Relaxed structures: Fm-3m Pt(100) on Fm-3m RbH(100)

9 cells of Pt(100) on 4 of RbH(100), with [01-1] along [011]; the film is strained by +1.0% and +1.0% in the plane and −1.6% along its normal. The learned potential PET-MAD placed the film on the substrate, for up to three pairs of terminations. DFT then relaxed up to 6 Å on each side of the interface, with the rest of the substrate held and the rest of the film rigid, and the same atoms of each slab alone.

The interface (H28Pt54Rb28), relaxed in r2SCAN+rVV10:
110
Lattice="8.4297 0 0 0 8.4297 0 0 0 44.8" pbc="T T F"
H 2.102 2.103 7.331
H 6.317 2.103 7.331
Rb 4.214 4.213 7.258
Rb 8.428 4.213 7.258
H 2.102 6.318 7.331
H 6.317 6.318 7.331
Rb 4.214 8.428 7.258
Rb 8.428 8.428 7.258
H 4.213 0.002 10.223
H 8.427 0.002 10.223
Rb 2.117 2.116 10.238
Rb 6.332 2.116 10.238
H 4.213 4.217 10.223
H 8.427 4.217 10.223
Rb 2.117 6.33 10.238
Rb 6.332 6.33 10.238
Rb 0 0 13.218
Rb 4.215 0 13.218
H 2.107 2.107 13.218
H 6.322 2.107 13.218
Rb 0 4.215 13.218
Rb 4.215 4.215 13.218
H 2.107 6.322 13.218
H 6.322 6.322 13.218
H 0 0 16.198
H 4.215 0 16.198
Rb 2.107 2.107 16.198
Rb 6.322 2.107 16.198
H 0 4.215 16.198
H 4.215 4.215 16.198
Rb 2.107 6.322 16.198
Rb 6.322 6.322 16.198
Rb 0 0 19.178
Rb 4.215 0 19.178
H 2.107 2.107 19.178
H 6.322 2.107 19.178
Rb 0 4.215 19.178
Rb 4.215 4.215 19.178
H 2.107 6.322 19.178
H 6.322 6.322 19.178
H 0.016 4.213 22.047
H 0.015 0 22.135
H 4.23 4.215 22.135
H 4.231 8.427 22.15
Rb 2.129 2.102 22.162
Rb 6.336 2.106 22.161
Rb 2.126 6.325 22.159
Rb 6.339 6.322 22.156
Rb 0.056 4.217 25.073
Rb 4.265 4.2 25.369
Rb 0.08 8.429 25.369
Rb 4.335 8.37 25.427
H 1.93 6.086 26.042
H 6.623 6.087 26.039
H 1.929 2.35 26.054
H 6.622 2.346 26.051
Pt 1.559 2.728 27.568
Pt 6.988 2.726 27.566
Pt 1.561 5.728 27.563
Pt 6.986 5.73 27.561
Pt 1.499 0.015 28.114
Pt 7.051 0.015 28.11
Pt 4.274 2.789 28.115
Pt 4.274 5.667 28.109
Pt 4.272 0.017 28.307
Pt 0.058 4.228 29.419
Pt 0.059 1.564 29.823
Pt 2.723 4.229 29.822
Pt 5.825 4.229 29.82
Pt 0.059 6.892 29.818
Pt 2.794 1.494 29.982
Pt 5.754 1.493 29.98
Pt 2.795 6.963 29.978
Pt 5.753 6.965 29.976
Pt 1.431 0.013 31.801
Pt 4.274 0.013 31.84
Pt 7.117 0.013 31.8
Pt 1.427 2.861 31.809
Pt 4.274 2.857 31.801
Pt 7.121 2.862 31.809
Pt 1.427 5.597 31.808
Pt 4.274 5.601 31.8
Pt 7.121 5.597 31.807
Pt 0.059 1.419 33.714
Pt 2.869 1.419 33.714
Pt 5.679 1.419 33.714
Pt 0.059 4.229 33.714
Pt 2.869 4.229 33.714
Pt 5.679 4.229 33.714
Pt 0.059 7.039 33.714
Pt 2.869 7.039 33.714
Pt 5.679 7.039 33.714
Pt 1.466 0.014 35.644
Pt 4.276 0.014 35.644
Pt 7.085 0.014 35.644
Pt 1.466 2.824 35.644
Pt 4.276 2.824 35.644
Pt 7.085 2.824 35.644
Pt 1.466 5.633 35.644
Pt 4.276 5.633 35.644
Pt 7.085 5.633 35.644
Pt 0.062 1.421 37.526
Pt 2.872 1.421 37.526
Pt 5.682 1.421 37.526
Pt 0.062 4.231 37.526
Pt 2.872 4.231 37.526
Pt 5.682 4.231 37.526
Pt 0.062 7.04 37.526
Pt 2.872 7.04 37.526
Pt 5.682 7.04 37.526

The strained slab of Fm-3m Pt(100) alone (Pt54), relaxed in r2SCAN+rVV10:
54
Lattice="8.4297 0 0 0 8.4297 0 0 0 23.04" pbc="T T F"
Pt 1.472 0.016 6.761
Pt 4.281 0.016 6.761
Pt 7.091 0.016 6.761
Pt 1.472 2.826 6.761
Pt 4.281 2.826 6.761
Pt 7.091 2.826 6.761
Pt 1.472 5.636 6.761
Pt 4.281 5.636 6.761
Pt 7.091 5.636 6.761
Pt 0.067 1.421 8.656
Pt 2.876 1.421 8.656
Pt 5.686 1.421 8.656
Pt 0.066 4.231 8.656
Pt 2.876 4.231 8.656
Pt 5.686 4.231 8.656
Pt 0.066 7.041 8.656
Pt 2.876 7.041 8.656
Pt 5.686 7.041 8.656
Pt 1.471 0.016 10.573
Pt 4.281 0.016 10.574
Pt 7.09 0.016 10.573
Pt 1.471 2.826 10.573
Pt 4.281 2.826 10.573
Pt 7.09 2.826 10.573
Pt 1.471 5.636 10.574
Pt 4.281 5.636 10.574
Pt 7.09 5.636 10.573
Pt 0.066 1.42 12.483
Pt 2.876 1.42 12.483
Pt 5.686 1.42 12.483
Pt 0.066 4.23 12.483
Pt 2.876 4.23 12.483
Pt 5.686 4.23 12.483
Pt 0.066 7.04 12.483
Pt 2.876 7.04 12.483
Pt 5.686 7.04 12.483
Pt 1.472 0.015 14.413
Pt 4.282 0.015 14.413
Pt 7.092 0.015 14.413
Pt 1.472 2.825 14.413
Pt 4.282 2.825 14.413
Pt 7.092 2.825 14.413
Pt 1.472 5.635 14.413
Pt 4.282 5.635 14.413
Pt 7.092 5.635 14.413
Pt 0.068 1.422 16.295
Pt 2.878 1.422 16.295
Pt 5.688 1.422 16.295
Pt 0.068 4.232 16.295
Pt 2.878 4.232 16.295
Pt 5.688 4.232 16.295
Pt 0.068 7.042 16.295
Pt 2.878 7.042 16.295
Pt 5.688 7.042 16.295
